Relaxed point defects in As2Te2Se (R-3m)

Each is one defect in a periodic cell, named by the atoms that it adds and removes. Nearby atoms may have rearranged, and its site needn't be the most stable one. Unless it was free, the lattice is the bulk crystal's, which may come from another functional.

One Se vacancy (As24Se11Te24), relaxed in r2SCAN+rVV10:
59
Lattice="5.931 -10.2729 0 1.977 7.99 9.8478 -7.9081 9.1314 19.6956" pbc="T T T"
Se 3.954 -6.849 0
Se 1.977 -3.424 0
Te 3.955 -6.837 6.572
Te 1.988 -3.429 6.572
Te 5.932 -3.424 6.559
Te 0.026 0.015 6.566
Te 3.98 -0.012 6.61
Te 1.979 3.453 6.61
As 3.953 -4.566 8.188
As 1.98 -1.153 8.191
As 5.973 -1.158 8.169
As -0.009 2.291 8.191
As 3.991 2.304 8.207
As 1.983 5.752 8.169
Se -0.001 -2.281 9.848
Se -1.976 1.14 9.848
Se -3.954 4.566 9.848
Se 3.952 -2.279 9.861
Se 1.974 1.14 9.876
Se 0.002 4.562 9.861
As 1.991 -3.416 11.494
As 0.005 0.003 11.514
As 3.939 -0.009 11.504
As -1.963 3.432 11.494
As 1.962 3.416 11.504
As 0.06 6.883 11.477
Te 1.977 -1.142 13.13
Te -0.001 2.283 13.13
Te 3.945 2.278 13.139
Te -1.941 5.728 13.086
Te 1.974 5.721 13.121
Te 0.011 9.122 13.121
Te -0.011 -2.273 16.422
Te -1.974 1.127 16.422
Te -3.945 4.571 16.405
Te 0.001 4.565 16.413
Te -1.977 7.991 16.413
Te 1.941 1.12 16.457
As -1.962 3.433 18.04
As 1.963 3.417 18.049
As -0.005 6.846 18.029
As -3.939 6.857 18.04
As -1.991 10.264 18.049
As -0.06 -0.034 18.066
Se -0.002 2.287 19.682
Se -1.974 5.709 19.667
Se -3.952 9.128 19.682
As -3.991 4.544 21.337
As -1.983 1.097 21.375
As 0.009 4.557 21.353
As -5.973 8.007 21.375
As -1.98 8.002 21.353
As -3.953 11.415 21.355
Te -1.979 3.396 22.933
Te -3.98 6.861 22.933
Te -0.026 6.833 22.977
Te -5.932 10.272 22.984
Te -1.988 10.278 22.971
Te -3.955 13.686 22.971
